Relaxed structures: Fm-3m Cu(100) on Pnma TiSi(110)

6 cells of Cu(100) on 1 of TiSi(110), with [011] along [001]; the film is strained by −1.2% and −1.7% in the plane and +1.9% along its normal. The learned potential PET-MAD placed the film on the substrate, for up to three pairs of terminations. DFT then relaxed up to 6 Å on each side of the interface, with the rest of the substrate held and the rest of the film rigid, and the same atoms of each slab alone.

The strained slab of Fm-3m Cu(100) alone (Cu42), relaxed in r2SCAN+rVV10:
42
Lattice="4.9881 0 0 0 7.4433 0 0 0 24" pbc="T T F"
Cu 1.821 1.189 6.65
Cu 4.316 1.186 6.65
Cu 1.822 3.669 6.65
Cu 4.315 3.665 6.649
Cu 4.315 6.148 6.648
Cu 1.821 6.151 6.649
Cu 0.574 2.425 8.406
Cu 3.068 2.43 8.408
Cu 0.573 4.907 8.405
Cu 3.068 4.912 8.406
Cu 0.573 7.387 8.406
Cu 3.067 7.392 8.404
Cu 1.823 1.186 10.213
Cu 4.317 1.188 10.213
Cu 1.82 3.668 10.213
Cu 4.314 3.67 10.213
Cu 1.819 6.149 10.213
Cu 4.313 6.151 10.213
Cu 0.574 2.428 12.002
Cu 3.068 2.428 12.002
Cu 0.574 4.909 12.002
Cu 3.068 4.909 12.002
Cu 0.574 7.39 12.002
Cu 3.068 7.39 12.002
Cu 1.822 1.188 13.791
Cu 4.316 1.188 13.791
Cu 1.822 3.669 13.791
Cu 4.316 3.669 13.791
Cu 1.822 6.151 13.791
Cu 4.316 6.151 13.791
Cu 0.574 2.427 15.599
Cu 3.068 2.427 15.599
Cu 0.574 4.908 15.599
Cu 3.068 4.908 15.599
Cu 0.574 7.389 15.599
Cu 3.068 7.389 15.599
Cu 1.822 1.186 17.352
Cu 4.316 1.186 17.352
Cu 1.822 3.667 17.352
Cu 4.316 3.667 17.352
Cu 1.822 6.149 17.352
Cu 4.316 6.149 17.352

The interface (Cu42Si16Ti16), relaxed in r2SCAN+rVV10:
74
Lattice="4.9881 0 0 0 7.4433 0 0 0 38.4" pbc="T T F"
Si 1.836 0.611 7.031
Ti 4.349 0.014 7.648
Ti 0.602 2.746 8.149
Si 3.133 2.145 8.232
Si 0.633 5.261 8.502
Ti 3.092 4.509 9.16
Ti 1.853 7.362 9.559
Si 4.268 6.593 9.979
Si 1.816 2.371 10.283
Ti 4.36 1.622 10.657
Ti 0.645 4.509 11.098
Si 3.232 3.751 11.565
Si 0.725 6.955 11.831
Ti 3.129 6.202 12.252
Ti 1.855 1.627 12.703
Si 4.266 0.879 13.12
Si 1.772 4.101 13.399
Ti 4.349 3.353 13.817
Ti 0.636 6.234 14.281
Si 3.204 5.493 14.693
Si 0.738 1.254 14.982
Ti 3.156 0.508 15.464
Ti 1.872 3.407 15.88
Si 4.306 2.649 16.245
Si 1.803 5.91 16.546
Ti 4.365 5.122 16.912
Ti 0.626 0.508 17.438
Si 0.657 2.905 18.195
Si 3.184 7.188 18.168
Ti 3.108 2.305 18.4
Ti 1.842 5.001 18.837
Si 4.309 4.616 19.395
Cu 1.838 0.67 20.133
Cu 4.348 0.789 20.252
Cu 0.626 2.982 20.566
Cu 3.054 3.184 20.768
Cu 0.559 6.018 20.813
Cu 3.06 6.057 20.82
Cu 1.798 4.552 22.441
Cu 1.82 2.041 22.488
Cu 4.329 2.056 22.498
Cu 4.319 4.559 22.45
Cu 1.796 7.098 22.567
Cu 4.309 7.112 22.598
Cu 0.569 3.336 24.294
Cu 3.064 3.337 24.285
Cu 0.564 5.799 24.316
Cu 3.056 5.8 24.303
Cu 0.572 0.868 24.358
Cu 3.054 0.865 24.35
Cu 1.813 2.095 26.132
Cu 4.307 2.095 26.132
Cu 1.813 4.576 26.132
Cu 4.307 4.576 26.132
Cu 1.813 7.057 26.132
Cu 4.307 7.057 26.132
Cu 0.567 0.855 27.922
Cu 3.061 0.855 27.922
Cu 0.567 3.336 27.922
Cu 3.061 3.336 27.922
Cu 0.567 5.817 27.922
Cu 3.061 5.817 27.922
Cu 1.813 2.093 29.729
Cu 4.307 2.093 29.729
Cu 1.813 4.574 29.729
Cu 4.307 4.574 29.729
Cu 1.813 7.055 29.729
Cu 4.307 7.055 29.729
Cu 0.567 0.853 31.483
Cu 3.061 0.853 31.483
Cu 0.567 3.334 31.483
Cu 3.061 3.334 31.483
Cu 0.567 5.815 31.483
Cu 3.061 5.815 31.483
